Relaxed surfaces of Zr3Mg2N5 (C2/m)

Miller indices refer to the conventional cell with roughly a = 10.1 Å, b = 4.5 Å, c = 7.2 Å, beta = 135.2°. A slab's termination, or an adsorbate's site, needn't be the most stable one. Unless it was free, the lattice is the bulk crystal's, which may come from another functional.

A (010) slab (10 Mg, 25 N and 15 Zr atoms), relaxed in r2SCAN:
50
Lattice="7.1071 0 0 0.0446 7.1962 0 0 0 23.9977" pbc="T T F"
N 4.967 0.665 7.468
N 0.752 2.09 7.545
N 3.576 3.598 7.526
N 6.4 5.106 7.545
N 2.185 6.531 7.468
Zr 0 0 7.587
Zr 2.892 1.467 7.594
Mg 5.716 2.869 7.558
Mg 1.436 4.327 7.558
Zr 4.26 5.729 7.594
N 0 0 9.702
N 2.859 1.441 9.695
N 4.293 5.755 9.695
Mg 4.975 0.745 9.76
Zr 0.677 2.192 9.772
N 5.724 2.907 9.78
Zr 3.576 3.598 9.795
N 1.428 4.289 9.78
Zr 6.474 5.004 9.772
Mg 2.177 6.451 9.76
Zr 0 0 11.999
N 4.975 0.688 11.999
Zr 2.908 1.453 11.999
N 0.752 2.111 11.999
Mg 5.706 2.834 11.999
N 3.576 3.598 11.999
Mg 1.446 4.362 11.999
N 6.399 5.085 11.999
Zr 4.244 5.743 11.999
N 2.177 6.509 11.999
Mg 4.975 0.745 14.237
Zr 0.677 2.192 14.225
N 5.724 2.907 14.218
Zr 3.576 3.598 14.202
N 1.428 4.289 14.218
Zr 6.474 5.004 14.225
Mg 2.177 6.451 14.237
N 0 0 14.296
N 2.859 1.441 14.303
N 4.293 5.755 14.303
Zr 0 0 16.411
Zr 2.892 1.467 16.403
Mg 5.716 2.869 16.439
Mg 1.436 4.327 16.439
Zr 4.26 5.729 16.403
N 4.967 0.665 16.529
N 0.752 2.09 16.453
N 3.576 3.598 16.472
N 6.4 5.106 16.453
N 2.185 6.531 16.529

A (40-1) slab (10 Mg, 25 N and 15 Zr atoms), relaxed in r2SCAN:
50
Lattice="4.4988 0 0 -2.2494 11.3853 0 0 0 24.0775" pbc="T T F"
N 2.249 2.338 7.549
N 0 4.567 7.508
N 2.249 6.768 7.52
N 0 0.07 7.584
Zr 0 2.2 7.589
N 0 9.045 7.613
Mg 2.249 9.157 7.601
Mg 0 11.291 7.561
Zr 2.249 4.59 7.66
Zr 0 6.913 7.66
N 0 2.281 9.713
N 2.249 4.545 9.731
N 0 6.873 9.748
Zr 2.249 2.212 9.842
Mg 0 4.58 9.791
Mg 2.249 6.864 9.778
Zr 0 9.179 9.797
N 0 11.384 9.818
Zr 2.249 11.363 9.819
N 2.249 9.116 9.853
Mg 0 2.272 12.006
N 2.249 2.306 12.016
N 0 4.561 12.008
Zr 2.249 4.596 11.975
Zr 0 6.837 12.039
N 2.249 6.837 12.039
Mg 2.249 0.017 12.072
N 0 9.113 12.069
Zr 2.249 9.077 12.102
N 2.249 11.368 12.062
Zr 0 0.077 14.236
N 2.249 4.558 14.224
N 0 2.29 14.259
Zr 2.249 2.311 14.258
Zr 0 4.495 14.28
N 0 6.801 14.329
Mg 2.249 6.81 14.299
Mg 0 9.094 14.286
N 2.249 9.129 14.347
N 2.249 0.008 14.365
Zr 0 6.76 16.417
Zr 2.249 9.083 16.418
Zr 2.249 0.089 16.489
N 2.249 2.218 16.493
Mg 0 2.383 16.517
Mg 2.249 4.517 16.477
N 0 4.628 16.464
N 2.249 11.336 16.528
N 2.249 6.906 16.558
N 0 9.107 16.57

A (20-3) slab (10 Mg, 25 N and 15 Zr atoms), relaxed in r2SCAN:
50
Lattice="4.4988 0 0 2.2494 11.2303 0 0 0 24.1875" pbc="T T F"
N 4.499 0.052 7.499
N 2.249 2.202 7.544
N 4.499 4.495 7.516
Zr 4.499 2.3 7.641
Mg 2.249 4.49 7.626
N 2.249 6.733 7.613
Zr 4.499 6.658 7.578
Mg 2.249 8.983 7.624
N 4.499 8.98 7.602
Zr 4.499 11.172 7.616
N 4.499 6.722 9.702
N 4.499 11.216 9.718
N 4.499 2.247 9.78
Zr 2.249 2.286 9.816
Mg 4.499 4.503 9.818
Zr 2.249 6.686 9.826
N 2.249 8.97 9.838
Zr 4.499 8.977 9.846
Mg 2.249 11.188 9.814
N 2.249 4.474 9.877
Mg 2.249 0.015 12.025
Zr 4.499 2.19 12.044
N 2.249 2.233 12.094
Zr 2.249 4.514 12.143
N 4.499 4.471 12.094
N 2.249 6.715 12.077
Zr 2.249 8.967 12.094
N 4.499 8.967 12.094
N 2.249 11.219 12.111
Mg 4.499 6.689 12.163
N 4.499 2.23 14.311
N 2.249 8.964 14.349
Zr 4.499 8.957 14.342
Zr 4.499 0.018 14.362
Mg 2.249 2.2 14.37
Zr 4.499 4.417 14.371
N 2.249 4.457 14.407
Mg 2.249 6.746 14.373
N 4.499 6.718 14.47
N 4.499 11.212 14.485
Zr 2.249 4.404 16.546
Zr 2.249 0.046 16.609
Mg 4.499 2.214 16.562
N 4.499 4.502 16.643
Zr 4.499 6.762 16.571
Mg 2.249 8.951 16.564
N 4.499 8.954 16.586
N 2.249 11.201 16.574
N 2.249 2.209 16.671
N 2.249 6.652 16.688

A (100) slab (6 Mg, 15 N and 9 Zr atoms), relaxed in r2SCAN:
30
Lattice="4.4988 0 0 0 7.1963 0 0 0 24.9254" pbc="T T F"
Mg 0 4.065 7.611
N 2.249 4.138 7.59
N 0 2.071 8.215
Zr 2.249 2.18 8.35
N 2.249 0.051 8.966
Zr 0 0.109 9.074
Zr 2.249 5.101 9.45
N 0 5.088 9.554
N 2.249 2.902 10.308
Mg 0 2.884 10.352
N 0 0.704 11.046
Mg 2.249 0.716 11.106
N 2.249 5.726 11.731
Zr 0 5.71 11.793
N 0 3.576 12.463
Zr 2.249 3.576 12.463
Zr 0 1.442 13.133
N 2.249 1.426 13.194
Mg 2.249 6.436 13.82
N 0 6.449 13.879
N 2.249 4.25 14.618
Mg 0 4.268 14.573
N 0 2.064 15.372
Zr 2.249 2.051 15.475
Zr 0 7.044 15.851
N 2.249 7.102 15.96
Zr 2.249 4.972 16.576
N 0 5.081 16.71
N 2.249 3.014 17.336
Mg 0 3.088 17.315

A (40-1) slab (8 Mg, 20 N and 12 Zr atoms), relaxed in r2SCAN:
40
Lattice="4.4988 0 0 -2.2494 11.3853 0 0 0 21.8315" pbc="T T F"
N 0 4.557 7.514
N 2.249 6.754 7.504
N 0 0.069 7.603
Zr 0 2.211 7.624
N 2.249 2.328 7.561
Zr 0 6.897 7.635
N 0 9.047 7.585
Mg 2.249 9.166 7.577
Mg 0 11.315 7.558
Zr 2.249 4.577 7.668
N 2.249 4.539 9.744
N 0 6.863 9.713
N 2.249 0 9.834
Zr 2.249 2.215 9.836
N 0 2.29 9.777
Mg 0 4.574 9.804
Mg 2.249 6.854 9.754
N 2.249 9.127 9.834
Zr 0 9.179 9.751
Zr 2.249 11.372 9.805
Mg 0 2.263 12.028
Zr 2.249 4.622 11.995
N 2.249 6.836 11.998
Zr 0 6.85 12.026
N 0 9.095 11.998
N 2.249 2.298 12.087
N 0 4.547 12.055
Zr 2.249 9.043 12.081
Mg 0 11.368 12.078
N 2.249 11.359 12.119
Zr 2.249 2.26 14.163
Zr 0 4.626 14.207
N 0 6.768 14.228
N 2.249 9.176 14.247
Zr 2.249 11.326 14.197
N 2.249 0.083 14.327
N 0 2.28 14.317
N 2.249 4.509 14.271
Mg 2.249 6.908 14.274
Mg 0 9.056 14.254

A (40-1) slab with H added as an adsorbate (1 H, 16 Mg, 40 N and 24 Zr atoms), relaxed in r2SCAN with the first 40 atoms held:
81
Lattice="8.9977 0 0 -2.2494 11.3853 0 0 0 21.8315" pbc="T T F"
N 2.249 2.328 6.311
N 6.748 2.328 6.311
N 0 4.557 6.264
N 4.499 4.557 6.264
N 2.249 6.754 6.254
N 6.748 6.754 6.254
N 0 9.047 6.335
N 4.499 9.047 6.335
Mg 2.249 9.166 6.327
Mg 6.748 9.166 6.327
Mg 0 11.315 6.308
Mg 4.499 11.315 6.308
N 0 0.069 6.353
N 4.499 0.069 6.353
Zr 0 2.211 6.374
Zr 4.499 2.211 6.374
Zr 2.249 4.577 6.418
Zr 6.748 4.577 6.418
Zr 0 6.897 6.385
Zr 4.499 6.897 6.385
N 0 2.29 8.527
N 4.499 2.29 8.527
N 2.249 4.539 8.494
N 6.748 4.539 8.494
N 0 6.863 8.463
Mg 2.249 6.854 8.504
N 4.499 6.863 8.463
Mg 6.748 6.854 8.504
Zr 0 9.179 8.501
Zr 4.499 9.179 8.501
N 2.249 0 8.584
N 6.748 0 8.584
Zr 2.249 2.215 8.586
Zr 6.748 2.215 8.586
Mg 0 4.574 8.554
Mg 4.499 4.574 8.554
N 2.249 9.127 8.584
N 6.748 9.127 8.584
Zr 2.249 11.372 8.555
Zr 6.748 11.372 8.555
Zr 2.191 4.62 10.743
Zr 6.807 4.618 10.742
N 0 9.087 10.734
N 4.498 9.082 10.738
Mg 0 2.298 10.79
N 2.248 2.306 10.832
Mg 4.499 2.274 10.782
N 6.749 2.306 10.832
N 0 4.553 10.772
Zr 0.001 6.826 10.83
N 2.249 6.831 10.754
Zr 4.498 6.843 10.795
N 6.749 6.829 10.753
Zr 2.242 9.032 10.835
Zr 6.756 9.029 10.834
Mg -0.002 11.374 10.825
Mg 4.5 11.371 10.824
N 4.499 4.548 10.852
N 6.748 11.349 10.858
N 2.25 11.36 10.866
Zr 2.231 2.262 12.913
Zr 6.767 2.262 12.913
Zr 2.25 11.34 12.941
Zr 6.747 11.338 12.936
N 0 2.267 13.035
N 2.251 4.505 12.981
N 6.748 4.507 12.982
Zr 4.499 4.598 12.956
N 0.001 6.777 12.977
N 4.498 6.76 12.963
Mg 2.261 6.912 13.044
Mg 6.737 6.91 13.043
Mg 0 9.076 13.011
Mg 4.499 9.076 13
N 2.251 9.185 12.986
N 6.746 9.181 12.984
N 2.249 0.083 13.066
N 6.749 0.084 13.066
N 4.499 2.288 13.066
Zr 0 4.654 13.256
H 0.003 4.562 15.18

A (20-3) slab (8 Mg, 20 N and 12 Zr atoms), relaxed in r2SCAN:
40
Lattice="4.4988 0 0 2.2494 11.2303 0 0 0 21.9104" pbc="T T F"
N 4.499 0.05 7.51
N 2.249 2.202 7.537
N 4.499 4.497 7.516
Zr 4.499 2.296 7.638
Mg 2.249 4.491 7.607
N 2.249 6.742 7.596
Zr 4.499 6.683 7.567
Mg 2.249 8.996 7.624
N 4.499 8.984 7.603
Zr 4.499 11.173 7.625
N 4.499 6.722 9.694
N 4.499 11.219 9.736
Zr 2.249 2.268 9.82
N 4.499 2.254 9.787
Mg 4.499 4.509 9.75
Zr 2.249 6.701 9.81
N 2.249 8.982 9.838
Mg 2.249 11.186 9.82
N 2.249 4.481 9.876
Zr 4.499 8.984 9.862
Zr 4.499 2.217 12.048
N 2.249 6.72 12.034
Mg 2.249 0.016 12.09
N 2.249 2.219 12.073
Zr 2.249 4.5 12.101
Zr 2.249 8.933 12.091
N 4.499 8.948 12.124
N 4.499 4.48 12.216
Mg 4.499 6.692 12.16
N 2.249 11.213 12.174
Zr 4.499 0.029 14.286
Mg 2.249 2.206 14.286
N 4.499 2.217 14.307
N 2.249 4.459 14.314
Zr 4.499 4.519 14.343
Mg 2.249 6.711 14.304
Zr 4.499 8.906 14.272
N 4.499 6.705 14.395
N 2.249 9 14.374
N 4.499 11.152 14.401

A (20-3) slab with H added as an adsorbate (1 H, 16 Mg, 40 N and 24 Zr atoms), relaxed in r2SCAN with the first 40 atoms held:
81
Lattice="8.9977 0 0 2.2494 11.2303 0 0 0 21.9104" pbc="T T F"
N 4.499 0.05 6.26
N 8.998 0.05 6.26
N 2.249 2.202 6.287
N 6.748 2.202 6.287
N 4.499 4.497 6.266
N 8.998 4.497 6.266
N 2.249 6.742 6.346
Zr 4.499 6.683 6.317
N 6.748 6.742 6.346
Zr 8.998 6.683 6.317
Zr 4.499 2.296 6.388
Zr 8.998 2.296 6.388
Mg 2.249 4.491 6.357
Mg 6.748 4.491 6.357
Mg 2.249 8.996 6.374
N 4.499 8.984 6.353
Mg 6.748 8.996 6.374
N 8.998 8.984 6.353
Zr 4.499 11.173 6.375
Zr 8.998 11.173 6.375
N 4.499 6.722 8.444
N 8.998 6.722 8.444
N 4.499 2.254 8.537
N 8.998 2.254 8.537
Mg 4.499 4.509 8.5
Mg 8.998 4.509 8.5
N 4.499 11.219 8.486
N 8.998 11.219 8.486
Zr 2.249 2.268 8.57
Zr 6.748 2.268 8.57
N 2.249 4.481 8.626
N 6.748 4.481 8.626
Zr 2.249 6.701 8.56
Zr 6.748 6.701 8.56
N 2.249 8.982 8.588
Zr 4.499 8.984 8.612
N 6.748 8.982 8.588
Zr 8.998 8.984 8.612
Mg 2.249 11.186 8.57
Mg 6.748 11.186 8.57
Mg 2.254 0.021 10.85
Mg 6.744 0.021 10.849
Zr 4.498 2.246 10.811
Zr 8.998 2.227 10.783
N 2.252 2.252 10.821
N 6.746 2.253 10.822
N 2.256 6.726 10.777
N 6.742 6.725 10.774
Zr 2.251 8.934 10.839
Zr 6.747 8.937 10.84
N 0 0 10.924
Zr 2.305 4.513 10.874
N 4.499 4.469 10.866
Zr 6.693 4.512 10.876
Mg 4.499 6.665 10.932
Mg 8.998 6.682 10.909
N 4.498 8.955 10.868
N 8.998 8.953 10.869
N 6.748 11.219 10.925
N 8.998 4.479 10.966
Zr 4.499 0.047 13.044
Zr 8.998 0.04 13.041
N 4.498 2.19 13.022
N 8.999 2.225 13.05
Zr 4.499 8.906 13.017
Zr 8.997 8.906 13.017
Mg 2.258 2.224 13.052
Mg 6.739 2.223 13.053
N 2.247 4.478 13.051
N 6.753 4.479 13.05
Zr 8.997 4.518 13.087
Mg 2.244 6.717 13.073
N 4.498 6.703 13.127
Mg 6.754 6.717 13.074
N 8.999 6.713 13.13
N 2.25 9.011 13.116
N 6.747 9.005 13.113
N 4.495 11.149 13.137
N 9.001 11.153 13.137
Zr 4.496 4.548 13.374
H 4.503 4.327 15.28
